Crystal record: V2Mn3CoSi2 (R3m)

The starting structure is a guess, made by putting other elements into another crystal's structure, and relaxing or resizing it with learned potentials.

The DFT code relaxed the cell in r2SCAN, with the DFT code's soft PAW datasets, plane waves to 500 eV, Gaussian smearing of 0.1 eV. A copy was also relaxed with PBEsol, the machine-learned potential MACE-MPA-0 and r2SCAN+rVV10.

Computing times, on virtual CPUs of a shared AMD EPYC server
Method | k-points | One run
r2SCAN | 10×10×10 | 96 s on 1 CPU
PBEsol | 10×10×10 | 61 s on 1 CPU
r2SCAN+rVV10 | 10×10×10 | 57 s on 1 CPU
HSE06 | 8×8×8 | 81 s on 6 CPUs
HSE12s | 8×8×8 | 2 min on 6 CPUs
MACE-MPA-0 | n/a | under 1 s on 1 CPU
One run is the wall time to compute the 8-atom cell from scratch, at fixed geometry with those k-points, plus any analysis of its bands, orbitals and charges, which differs between methods.

The properties listed below are for a state with no moment on Co or Mn. The formation energy's elemental references include antiferromagnetic fcc Mn. The density of states is a broadened average over interpolated bands, and can be 20% or more from the value at the Fermi level itself. A review of the runs doubts the density of states, as the average over energy may be far from the value at the Fermi level itself, and can even change the other way.

The crystal is trigonal (R3m). Its primitive cell in POSCAR format:
V2Mn3CoSi2
1.0
1.9791 3.4279 0
-1.9791 3.4279 0
0 -2.2853 6.4607
Si V Mn Co
2 2 3 1
Direct
0.7539 0.7539 0.2617
0.2514 0.2514 0.7541
0 0 0
0.5038 0.5038 0.5115
0.8783 0.8783 0.6349
0.63 0.63 0.8901
0.1258 0.1258 0.3773
0.3775 0.3775 0.1325

At 0 K, PBEsol finds no imaginary vibration at the zone centre.

Property | r2SCAN | PBEsol | MACE-MPA-0 | r2SCAN+rVV10
Formation energy (eV/atom) | −0.445 | −0.610 | −0.540 | −0.487
Volume per atom (Å³) | 10.96 | 10.86 | 11.27 | 10.89
Bulk modulus (GPa) | 271 | 270 | 244 | n/a
Density of states at E_F (states/eV per atom) | 0.16 | 0.37 | n/a | 0.17
Shear modulus (GPa) | 165 | 147 | 111 | n/a
Debye temperature from elasticity (K) | 710 | 671 | 590 | n/a
Highest phonon at Γ (cm⁻¹) | n/a | 383 | 349 | n/a

It has no band gap in r2SCAN, and the states at the Fermi level are mainly Mn d. The hybrid HSE06 in a DFT program disagrees on the formation energy, giving −0.033 eV/atom.